Relaxed point defects in HfTa5C5 (C2/m)

Each is one defect in a periodic cell, named by the atoms that it adds and removes. Nearby atoms may have rearranged, and its site needn't be the most stable one. Unless it was free, the lattice is the bulk crystal's, which may come from another functional.

Ho in place of one Hf atom (C30Hf5HoTa30), relaxed in r2SCAN:
66
Lattice="-2.9816 6.7561 -5.9516 -5.9633 0 -11.9032 -9.9573 0 0.0084" pbc="T T T"
C -12.925 4.504 -15.837
Ta -14.919 4.504 -14.869
Ta -7.004 2.259 -13.878
C -16.914 4.508 -13.903
Ta -11.982 4.506 -13.87
Ta -13.892 2.259 -12.869
C -8.904 2.257 -12.897
C -13.882 4.508 -12.892
Ta -8.917 4.506 -12.869
Ho -15.917 0.002 -11.893
C -10.938 0.002 -11.898
C -15.917 2.309 -11.893
Hf -10.938 2.257 -11.898
Hf -15.917 4.522 -11.894
C -10.938 4.507 -11.898
Ta -12.951 0.002 -10.924
C -8.049 0.002 -10.873
C -12.972 2.257 -10.898
Ta -7.984 2.259 -10.927
Ta -12.959 4.506 -10.926
C -7.995 4.508 -10.903
Ta -9.926 0.002 -9.912
Ta -14.873 2.26 -9.918
C -9.943 2.256 -9.886
Ta -9.894 4.506 -9.925
C -4.962 4.508 -9.893
C -4.935 0.002 -9.84
Ta -6.967 0.002 -8.913
Ta -11.938 2.256 -8.918
Ta -6.957 4.504 -8.926
C -8.955 0.002 -7.956
C -13.932 2.252 -7.951
C -8.951 4.504 -7.958
Ta -4.017 0.002 -7.909
Ta -9 2.254 -7.918
Ta -4.022 4.501 -7.926
Ta -10.91 0.002 -6.921
C -5.921 0.002 -6.94
C -10.9 2.252 -6.941
Ta -5.936 2.254 -6.918
Ta -10.911 4.501 -6.917
C -5.923 4.503 -6.946
C -12.935 0.002 -5.942
Hf -7.956 0.002 -5.946
Hf -12.935 2.238 -5.942
C -7.956 2.254 -5.946
C -12.935 4.451 -5.942
Hf -7.957 4.504 -5.946
C -9.991 0.002 -4.952
Ta -5.003 0.002 -4.971
Ta -9.977 2.254 -4.975
C -5.013 2.252 -4.951
Ta -5.002 4.501 -4.975
C -9.991 4.503 -4.946
Ta -11.896 0.002 -3.983
Ta -6.913 2.255 -3.974
Ta -11.891 4.5 -3.966
C -6.958 0.002 -3.936
C -1.981 2.252 -3.941
Ta -8.945 0.002 -2.979
Ta -3.976 2.256 -2.975
C -10.977 0.002 -2.052
Ta -5.986 0.002 -1.98
C -5.97 2.256 -2.007
C -7.864 0.002 -1.018
Ta -2.962 0.002 -0.967

Ho in place of one Ta atom (C30Hf6HoTa29), relaxed in r2SCAN:
66
Lattice="-2.9816 6.7561 -5.9516 -5.9633 0 -11.9032 -9.9573 0 0.0084" pbc="T T T"
C -12.929 4.508 -15.845
Ta -14.918 4.505 -14.871
Ta -6.991 2.261 -13.885
C -16.907 4.508 -13.898
Ta -12.044 4.534 -13.85
Ta -13.898 2.248 -12.88
C -8.907 2.271 -12.917
C -13.9 4.499 -12.879
Ta -8.886 4.527 -12.814
C -15.917 2.247 -11.892
Hf -10.943 2.269 -11.909
Hf -15.912 4.491 -11.882
C -10.938 4.514 -11.899
Ta -12.914 0.002 -10.954
C -8.048 0.002 -11.008
Ta -8.011 2.233 -10.985
C -12.956 2.261 -10.912
Ta -12.957 4.513 -10.912
C -7.991 4.49 -10.882
C -14.815 0.002 -9.921
Ta -9.926 0.002 -9.945
Ta -14.811 2.226 -9.941
C -9.947 2.253 -9.894
Ta -9.907 4.499 -9.915
C -4.961 4.485 -9.888
Ho -6.958 0.001 -8.924
Ta -11.937 2.255 -8.92
Ta -6.958 4.443 -8.924
C -8.955 4.485 -7.96
C -9.058 0.002 -7.918
Ta -3.989 0.002 -7.903
Ta -9.062 2.226 -7.898
C -13.926 2.253 -7.946
Ta -4.009 4.499 -7.933
C -5.925 4.49 -6.966
Ta -10.96 0.002 -6.886
Ta -5.905 2.233 -6.863
C -10.918 2.261 -6.927
Ta -10.916 4.513 -6.928
C -5.867 0.002 -6.84
Hf -7.961 4.491 -5.958
Hf -7.962 0.002 -5.918
C -2.991 0.002 -5.915
C -7.956 2.247 -5.947
Hf -12.93 2.269 -5.93
C -12.936 4.514 -5.941
Ta -9.976 2.248 -4.96
C -9.974 4.499 -4.961
Ta -5.03 4.527 -5.034
C -10.002 0.002 -4.933
Ta -4.966 0.002 -4.911
C -5.009 2.271 -4.931
Ta -11.897 0.002 -3.957
Ta -6.925 2.261 -3.963
Ta -11.829 4.534 -3.989
C -6.956 0.002 -3.927
C -1.979 2.275 -3.936
Ta -8.955 0.002 -2.968
Ta -3.976 2.318 -2.972
C -10.954 0.002 -2.01
Ta -6.013 0.002 -1.979
C -5.974 2.276 -2.009
C -7.907 0.002 -1.003
Ta -2.986 0.002 -1.034
Hf -9.948 0.002 -0.018
C -4.962 0.002 -0.029

Ho in place of one C atom (C29Hf6HoTa30), relaxed in r2SCAN:
66
Lattice="-2.9816 6.7561 -5.9516 -5.9633 0 -11.9032 -9.9573 0 0.0084" pbc="T T T"
C -12.941 4.511 -15.837
Ta -7.947 4.527 -15.841
Ta -14.884 4.397 -14.885
Ta -7.017 2.248 -13.867
Ta -11.965 4.49 -13.865
C -7.007 4.565 -13.892
C -8.936 2.199 -12.875
C -13.871 4.486 -12.871
Ta -13.929 2.265 -12.848
Ta -9.023 4.275 -12.829
C -10.969 0.002 -11.895
Hf -10.982 2.239 -11.887
C -5.986 2.254 -11.893
C -10.961 4.495 -11.885
Hf -5.993 4.523 -11.899
Ta -12.95 0.002 -11.038
C -8.063 0.002 -10.942
C -13.006 2.274 -10.909
Ta -7.99 2.261 -10.887
Ta -12.981 4.503 -10.917
C -8.03 4.504 -10.894
Ta -10.009 0.002 -9.91
C -9.96 2.25 -9.886
Ta -4.965 2.234 -9.889
Ta -9.931 4.498 -9.912
C -4.985 4.504 -9.884
C -4.965 0.002 -9.803
Ta -7.167 0.002 -9.089
Ta -11.903 2.363 -8.933
Ta -6.996 4.525 -8.939
Ta -13.048 0.002 -8.372
C -8.972 0.002 -7.961
C -4.025 2.196 -7.94
Ta -8.984 2.27 -7.913
C -8.986 4.506 -7.935
Ta -4.036 4.512 -7.915
Ho -5.099 0.002 -7.286
Ta -10.818 0.002 -6.876
C -10.89 2.274 -6.92
Ta -6.042 2.485 -6.877
Ta -10.948 4.496 -6.897
C -5.954 4.562 -6.924
C -3.009 0.002 -5.997
Hf -7.96 0.002 -5.931
Hf -3.011 2.237 -5.948
C -7.979 2.265 -5.934
Hf -8 4.521 -5.936
C -3.004 4.506 -5.941
Ta -9.999 2.257 -4.966
C -10.024 4.486 -4.958
C -9.96 0.002 -4.915
C -5.048 2.257 -4.942
Ta -5.009 4.5 -4.935
Ta -4.957 0.002 -4.571
Ta -11.897 0.002 -3.962
Ta -6.95 2.262 -3.96
C -7.005 0.002 -3.908
C -2.003 2.256 -3.933
Ta -8.98 0.002 -2.961
Ta -4.014 2.236 -2.988
C -1.018 0.002 -2.005
C -6.004 2.254 -1.984
Ta -6.041 0.002 -1.948
C -7.991 0.002 -1.023
Ta -2.99 0.002 -0.961
Hf -0.018 0.002 -0.011
